Relaxed structures from a DFT study of SiCl2F adsorbed on Si-terminated HfSi(210) (axes b < c < a)

They can include metastable forms and reference structures, such as a clean host or a free molecule. Learned potentials proposed many of the starting structures, and made any amorphous part.

A slab (Cl2FHf24Si25), relaxed in rev-vdW-DF2 with the first 20 atoms held:
52
Lattice="11.48 0 0 -4.7718 9.3161 0 0 0 22.5" pbc="T T F"
Si 0.788 1.233 6
Si 4.815 4.577 6
Si -1.598 5.891 6
Si 2.429 9.235 6
Hf 9.566 1.217 6.156
Hf 3.223 2.393 6.156
Hf 7.18 5.875 6.156
Hf 0.837 7.051 6.156
Hf 6.514 2.595 6.669
Hf 0.172 3.771 6.669
Hf 4.129 7.253 6.669
Hf -2.214 8.428 6.669
Si 4.923 0.411 6.825
Si 8.95 3.754 6.825
Si 2.537 5.069 6.825
Si 6.564 8.412 6.825
Si 2.329 3.303 8.543
Si 7.395 4.618 8.543
Si -0.057 7.961 8.543
Si 5.009 9.276 8.543
Hf 0.739 1.116 8.75
Hf 4.693 4.625 8.743
Hf -1.651 5.769 8.758
Hf 2.304 9.269 8.764
Hf 4.029 1.337 9.214
Hf 9.186 2.475 9.238
Hf 1.649 6.006 9.247
Hf 6.791 7.145 9.245
Si 0.074 3.77 9.348
Si -2.315 8.421 9.345
Si 6.465 2.52 9.393
Si 4.075 7.184 9.414
Si 4.919 3.311 11.209
Hf 2.228 3.356 11.169
Hf 7.373 4.536 11.209
Hf -0.144 8.028 11.178
Hf 4.988 9.217 11.191
Si -0.139 2.095 11.33
Si -2.526 6.761 11.354
Si 2.571 8.001 11.381
Hf 1.585 0.104 11.613
Hf -0.796 4.762 11.629
Hf 6.726 1.281 11.791
Hf 4.373 5.867 11.811
Si 3.948 1.233 12.011
Si 9.087 2.546 12.024
Si 6.671 7.261 12.016
Si 1.584 5.881 12.062
Si 6.778 4.242 13.738
Cl 6.421 2.058 14.332
Cl 4.678 5.027 14.287
F 7.484 4.695 15.118

A slab (Cl2FHf24Si25), relaxed in rev-vdW-DF2 with the first 20 atoms held:
52
Lattice="11.48 0 0 -4.7718 9.3161 0 0 0 22.5" pbc="T T F"
Si 0.788 1.233 6
Si 4.815 4.577 6
Si -1.598 5.891 6
Si 2.429 9.235 6
Hf 9.566 1.217 6.156
Hf 3.223 2.393 6.156
Hf 7.18 5.875 6.156
Hf 0.837 7.051 6.156
Hf 6.514 2.595 6.669
Hf 0.172 3.771 6.669
Hf 4.129 7.253 6.669
Hf -2.214 8.428 6.669
Si 4.923 0.411 6.825
Si 8.95 3.754 6.825
Si 2.537 5.069 6.825
Si 6.564 8.412 6.825
Si 2.329 3.303 8.543
Si 7.395 4.618 8.543
Si -0.057 7.961 8.543
Si 5.009 9.276 8.543
Hf 4.694 4.628 8.736
Hf 0.738 1.116 8.752
Hf -1.65 5.77 8.758
Hf 2.304 9.267 8.767
Hf 4.028 1.335 9.214
Hf 9.186 2.475 9.238
Hf 1.649 6.006 9.248
Hf 6.791 7.146 9.245
Si 0.073 3.769 9.348
Si -2.315 8.421 9.346
Si 6.467 2.515 9.385
Si 4.077 7.184 9.42
Si 4.907 3.309 11.174
Hf 2.221 3.359 11.17
Hf 7.372 4.536 11.198
Hf -0.145 8.031 11.18
Hf 4.986 9.219 11.195
Si -0.138 2.093 11.335
Si -2.527 6.758 11.357
Si 2.572 8.008 11.385
Hf 1.585 0.102 11.614
Hf -0.793 4.764 11.629
Hf 6.717 1.302 11.784
Hf 4.378 5.855 11.821
Si 3.949 1.234 12.022
Si 9.086 2.55 12.025
Si 6.67 7.257 12.02
Si 1.586 5.887 12.064
Si 6.745 4.014 13.686
F 6.391 2.333 13.91
Cl 4.674 4.882 14.264
Cl 7.714 4.377 15.498

A slab (Cl2FHf24Si25), relaxed in rev-vdW-DF2 with the first 20 atoms held:
52
Lattice="11.48 0 0 -4.7718 9.3161 0 0 0 22.5" pbc="T T F"
Si 0.788 1.233 6
Si 4.815 4.577 6
Si -1.598 5.891 6
Si 2.429 9.235 6
Hf 9.566 1.217 6.156
Hf 3.223 2.393 6.156
Hf 7.18 5.875 6.156
Hf 0.837 7.051 6.156
Hf 6.514 2.595 6.669
Hf 0.172 3.771 6.669
Hf 4.129 7.253 6.669
Hf -2.214 8.428 6.669
Si 4.923 0.411 6.825
Si 8.95 3.754 6.825
Si 2.537 5.069 6.825
Si 6.564 8.412 6.825
Si 2.329 3.303 8.543
Si 7.395 4.618 8.543
Si -0.057 7.961 8.543
Si 5.009 9.276 8.543
Hf 0.746 1.112 8.758
Hf 4.692 4.608 8.76
Hf -1.649 5.767 8.757
Hf 2.303 9.271 8.754
Hf 4.034 1.34 9.242
Hf 9.188 2.471 9.184
Hf 6.803 7.147 9.244
Hf 1.64 6.004 9.25
Si 6.458 2.517 9.404
Si 0.074 3.78 9.398
Si 4.071 7.181 9.358
Si -2.304 8.421 9.351
Hf 2.254 3.356 11.187
Hf 7.367 4.528 11.198
Hf -0.138 8.015 11.191
Hf 5.009 9.189 11.169
Si -0.103 2.08 11.33
Si 4.943 3.326 11.341
Si -2.526 6.739 11.324
Si 2.57 8.001 11.357
Hf 1.602 0.085 11.63
Hf 4.366 5.912 11.639
Hf 6.749 1.266 11.804
Hf -0.816 4.736 11.819
Si 9.102 2.467 11.857
Si 6.671 7.224 12.039
Si 3.975 1.221 12.062
Si 1.613 5.875 12.072
Si 7.663 4.181 13.773
Cl 7.017 2.014 14.371
Cl -1.562 4.501 14.36
F 7.108 4.828 15.145

A slab (Cl2FHf24Si25), relaxed in rev-vdW-DF2 with the first 20 atoms held:
52
Lattice="11.48 0 0 -4.7718 9.3161 0 0 0 22.5" pbc="T T F"
Si 0.788 1.233 6
Si 4.815 4.577 6
Si -1.598 5.891 6
Si 2.429 9.235 6
Hf 9.566 1.217 6.156
Hf 3.223 2.393 6.156
Hf 7.18 5.875 6.156
Hf 0.837 7.051 6.156
Hf 6.514 2.595 6.669
Hf 0.172 3.771 6.669
Hf 4.129 7.253 6.669
Hf -2.214 8.428 6.669
Si 4.923 0.411 6.825
Si 8.95 3.754 6.825
Si 2.537 5.069 6.825
Si 6.564 8.412 6.825
Si 2.329 3.303 8.543
Si 7.395 4.618 8.543
Si -0.057 7.961 8.543
Si 5.009 9.276 8.543
Hf 2.306 9.285 8.742
Hf 0.735 1.112 8.759
Hf 4.691 4.609 8.766
Hf -1.647 5.774 8.75
Hf 4.035 1.348 9.25
Hf 9.178 2.488 9.243
Hf 1.643 5.993 9.211
Hf 6.801 7.132 9.237
Si 0.071 3.763 9.346
Si -2.313 8.428 9.349
Si 6.462 2.525 9.414
Si 4.083 7.175 9.389
Hf 2.243 3.371 11.181
Hf 7.37 4.561 11.192
Hf -0.16 8.013 11.17
Si 2.529 7.963 11.182
Hf 4.99 9.201 11.195
Si -2.53 6.754 11.332
Si -0.138 2.104 11.36
Si 4.957 3.346 11.388
Hf 1.593 0.105 11.632
Hf -0.802 4.765 11.612
Hf 6.767 1.202 11.802
Hf 4.334 5.953 11.8
Si 9.053 2.612 12.013
Si 1.558 5.89 12.008
Si 6.696 7.214 12.033
Si 3.982 1.219 12.071
Si 4.192 9.047 13.688
F 7.315 0.291 13.867
Cl 3.913 6.861 14.318
Cl 9.702 0.488 15.485
